Relaxed structures from a DFT study of interstitial Cl in amorphous In-Zn oxide (In:Zn = 1:2)

They can include metastable forms and reference structures, such as a clean host or a free molecule. Learned potentials proposed many of the starting structures, and made any amorphous part.

A periodic cell (ClIn24O84Zn48, charge -1), relaxed in r2SCAN:
157
Lattice="12.6061 0 0 0 12.6061 0 0 0 12.6061" pbc="T T T"
O 4.74 4.528 0.092
Zn 4.895 8.297 0.251
O 12.518 8.362 0.33
In 7.991 10.047 0.325
Zn 4.286 12.493 0.267
Zn 1.281 11.865 0.445
O 10.188 10.283 0.538
O 9.524 5.071 0.588
Zn 11.694 6.639 0.59
O 12.487 4.91 0.886
In 11.841 1.532 0.986
Zn 8.081 3.823 0.989
O 4.213 1.76 1.152
Zn 2.506 2.698 1.204
O 6.162 9.379 1.277
Zn 8.717 0.648 1.542
In 8.597 6.813 1.517
O 1.217 1.236 1.659
O 7.507 2.186 1.846
O 1.831 7.129 1.786
O 7.14 5.368 1.901
O 0.762 10.682 1.87
O 7.846 11.477 1.949
Zn 11.344 10.948 2.031
O 10.644 2.773 2.148
In 5.036 5.046 2.083
Zn 1.388 5.27 2.113
O 4.784 7.152 2.103
Zn 0.68 8.732 2.102
O 4.124 11.852 2.132
O 10.637 0.166 2.161
Zn 5.896 11.113 2.3
O 2.911 4.184 2.449
O 10.621 6.764 2.36
In 10.98 4.696 2.566
Zn 2.495 11.086 2.807
Zn 4.412 1.082 2.952
O 8.245 8.285 2.998
Zn 3.161 7.527 3.135
In 6.195 8.282 3.228
Zn 8.671 10.227 3.35
Zn 1.32 1.078 3.604
O 10.684 9.973 3.597
Zn 10.677 1.484 3.652
O 5.282 3.84 3.748
O 0.176 4.901 3.677
O 3.002 9.408 3.677
In 6.919 2.444 3.842
Zn 10.943 8.034 3.757
O 0.344 8.238 4.016
O 6.037 10.266 4.038
O 3.056 1.75 4.256
O 5.718 0.779 4.364
O 1.424 11.787 4.411
O 8.947 1.67 4.479
O 12.366 1.731 4.576
In 3.291 3.94 4.641
O 2.797 6.177 4.579
Zn 0.842 6.474 4.697
O 10.294 4.473 4.89
O 5.332 7.832 5.123
In 1.373 9.746 5.111
Zn 4.369 9.679 5.124
O 8.694 10.797 5.225
Zn 6.275 11.695 5.352
In 12.344 3.721 5.452
Zn 9.085 0.108 5.551
O 7.247 3.341 5.715
O 10.547 7.887 5.7
Zn 0.136 0.011 5.819
Zn 9.221 3.16 5.839
Zn 9.641 6.089 5.805
In 10.599 10.114 5.779
In 3.712 0.698 5.964
O 1.744 3.601 6.127
O 4.396 11.362 6.16
In 3.778 6.869 6.325
O 0.152 5.802 6.401
O 2.752 8.814 6.367
O 10.87 12.563 6.363
O 4.315 4.659 6.472
In 6.366 5.06 6.538
O 7.86 6.498 6.464
O 12.54 10.326 6.543
Zn 6.673 8.075 6.745
O 7.458 12.552 6.696
O 1.776 0.489 6.876
Zn 11.604 7.138 7.215
O 6.468 9.871 7.216
Zn 8.122 10.743 7.247
O 4.817 1.71 7.423
In 6.966 1.821 7.383
O 11.923 2.801 7.44
Zn 1.223 2.18 7.721
O 9.078 2.456 7.652
O 5.485 6.825 7.686
O 10.21 5.803 7.776
Zn 10.617 1.211 7.883
In 1.446 5.041 7.875
O 9.929 10.241 7.851
Zn 4.823 10.479 7.973
O 2.668 6.677 8.182
Zn 2.026 8.646 8.201
O 6.5 3.831 8.274
In 4.4 3.559 8.503
Zn 10.955 4.156 8.527
Zn 8.614 6.571 8.494
Zn 2.19 12.134 8.534
O 0.04 8.048 8.578
In 12.033 10.101 8.641
O 2.35 3.438 8.825
O 3.824 9.046 9.049
O 8.098 8.262 9.18
O 1.438 10.45 9.189
O 4.042 11.831 9.168
O 1.411 1.039 9.497
O 7.133 1.343 9.539
O 12.557 4.927 9.462
In 4.483 7.134 9.496
Zn 9.12 9.757 9.612
Zn 5.208 0.612 9.809
O 10.798 0.554 9.753
In 7.874 3.437 9.752
O 4.49 5.117 10.02
Zn 12.575 6.83 10.08
O 9.891 3.745 10.171
O 7.942 5.674 10.199
O 4.457 2.32 10.376
O 10.975 9.938 10.418
Zn 2.547 2.195 10.474
Zn 12.562 0.885 10.588
In 3.233 10.335 10.649
Zn 7.458 7.646 10.856
Zn 10.154 2.057 10.991
Cl 5.844 10.193 11
O 8.476 11.03 11.017
Zn 7.629 0.2 11.076
Zn 9.617 5.445 11.261
O 1.588 6.13 11.281
O 11.044 6.773 11.292
Zn 6.085 5.266 11.351
O 5.649 7.186 11.363
In 0.308 4.333 11.498
Zn 3.211 4.95 11.491
In 10.421 11.707 11.521
O 11.951 2.493 11.711
O 7.169 3.578 11.758
O 5.867 0.444 11.883
O 2.751 11.94 11.896
O 2.119 3.348 11.975
Zn 10.8 8.737 11.994
O 3.197 8.798 12.069
O 9.221 0.849 12.184
O 12.239 12.461 12.228
In 5.474 2.494 12.279
O 8.608 8.073 12.403
Zn 1.76 7.655 12.473

A periodic cell (ClIn24O84Zn48, charge -1), relaxed in HSE06:
157
Lattice="12.6061 0 0 0 12.6061 0 0 0 12.6061" pbc="T T T"
O 4.742 4.533 0.089
Zn 4.899 8.311 0.228
O 12.524 8.356 0.341
In 8.012 10.041 0.338
Zn 1.22 11.616 0.294
Zn 4.227 12.512 0.264
O 10.199 10.293 0.524
O 9.521 5.075 0.591
Zn 11.67 6.642 0.586
O 12.501 4.933 0.889
In 11.899 1.518 1.01
Zn 8.064 3.828 0.978
O 4.214 1.774 1.136
Zn 2.517 2.731 1.209
O 6.164 9.392 1.259
In 8.594 6.803 1.526
Zn 8.733 0.646 1.552
O 1.223 1.345 1.732
O 1.846 7.138 1.797
O 7.552 2.197 1.876
O 7.132 5.377 1.879
O 0.758 10.665 1.863
O 7.862 11.464 1.944
Zn 11.326 10.953 2.047
O 10.691 2.783 2.139
In 5.043 5.049 2.077
Zn 1.393 5.287 2.137
O 4.793 7.151 2.107
Zn 0.686 8.716 2.122
O 4.118 11.862 2.124
O 10.66 0.181 2.161
Zn 5.897 11.118 2.29
O 10.61 6.747 2.369
O 2.929 4.213 2.462
In 11.004 4.694 2.557
Zn 2.479 11.111 2.81
Zn 4.406 1.091 2.946
O 8.223 8.271 2.995
Zn 3.175 7.534 3.145
In 6.186 8.294 3.205
Zn 8.66 10.211 3.366
Zn 1.324 1.125 3.646
Zn 10.685 1.515 3.645
O 10.678 9.955 3.601
O 5.293 3.837 3.729
O 0.169 4.914 3.688
O 2.986 9.424 3.675
In 6.932 2.444 3.843
Zn 10.949 8.021 3.765
O 0.346 8.235 4.034
O 6.049 10.265 4.025
O 5.755 0.775 4.305
O 3.084 1.752 4.29
O 1.399 11.784 4.413
O 8.963 1.66 4.489
O 12.357 1.747 4.612
In 3.312 3.946 4.641
O 2.803 6.182 4.588
Zn 0.852 6.471 4.722
O 10.305 4.462 4.914
O 5.319 7.841 5.097
Zn 4.369 9.691 5.102
In 1.37 9.75 5.111
O 8.72 10.799 5.232
Zn 6.269 11.726 5.324
In 12.344 3.734 5.463
Zn 9.112 0.11 5.578
O 7.243 3.328 5.716
O 10.543 7.871 5.704
Zn 0.127 0.016 5.822
Zn 9.218 3.144 5.842
Zn 9.639 6.073 5.827
In 10.595 10.079 5.784
In 3.699 0.698 5.991
O 1.746 3.622 6.108
O 4.405 11.377 6.139
In 3.782 6.874 6.314
O 0.15 5.799 6.421
O 2.746 8.814 6.355
O 10.881 12.566 6.408
O 4.332 4.658 6.458
In 6.371 5.038 6.54
O 7.849 6.474 6.469
O 12.525 10.289 6.537
Zn 6.655 8.06 6.702
O 7.457 12.554 6.686
O 1.777 0.488 6.887
Zn 11.596 7.129 7.23
O 6.473 9.848 7.215
Zn 8.116 10.737 7.22
O 4.831 1.72 7.401
In 6.973 1.812 7.389
O 11.925 2.822 7.452
Zn 1.215 2.183 7.713
O 9.065 2.451 7.662
O 5.477 6.815 7.661
O 10.202 5.809 7.8
O 9.93 10.225 7.847
Zn 10.614 1.225 7.907
In 1.447 5.039 7.874
Zn 4.832 10.474 7.954
O 2.672 6.665 8.158
Zn 2.024 8.638 8.189
O 6.503 3.824 8.276
In 4.408 3.556 8.486
Zn 8.591 6.568 8.504
Zn 10.96 4.168 8.553
O 0.036 8.039 8.591
In 12.034 10.08 8.631
Zn 2.172 12.138 8.564
O 2.365 3.44 8.788
O 3.828 9.023 9.032
O 4.041 11.823 9.146
O 8.12 8.259 9.212
O 1.43 10.438 9.179
O 1.397 1.053 9.505
O 7.129 1.34 9.537
O 12.576 4.914 9.486
In 4.493 7.12 9.464
Zn 9.131 9.765 9.617
Zn 5.201 0.604 9.812
O 10.787 0.575 9.783
In 7.867 3.425 9.754
O 4.484 5.115 9.999
Zn 12.574 6.817 10.095
O 9.871 3.741 10.183
O 7.921 5.663 10.21
O 4.448 2.322 10.349
Zn 2.538 2.229 10.447
O 10.989 9.977 10.412
Zn 12.548 0.905 10.598
In 3.274 10.308 10.617
Zn 7.452 7.653 10.873
Zn 10.16 2.072 11.038
Cl 5.849 10.195 10.971
O 8.468 11.024 11.038
Zn 7.607 0.198 11.094
Zn 6.078 5.265 11.334
Zn 9.602 5.451 11.268
O 1.587 6.135 11.292
O 11.029 6.791 11.295
O 5.629 7.19 11.331
In 0.32 4.334 11.522
Zn 3.216 4.963 11.481
In 10.403 11.728 11.52
O 11.96 2.499 11.744
O 7.149 3.555 11.749
O 5.824 0.448 11.865
O 2.737 11.88 11.865
O 2.126 3.363 11.963
Zn 10.839 8.767 11.98
O 3.189 8.816 12.07
O 9.201 0.844 12.186
In 5.443 2.499 12.245
O 12.236 12.453 12.228
O 8.586 8.068 12.432
Zn 1.769 7.653 12.486
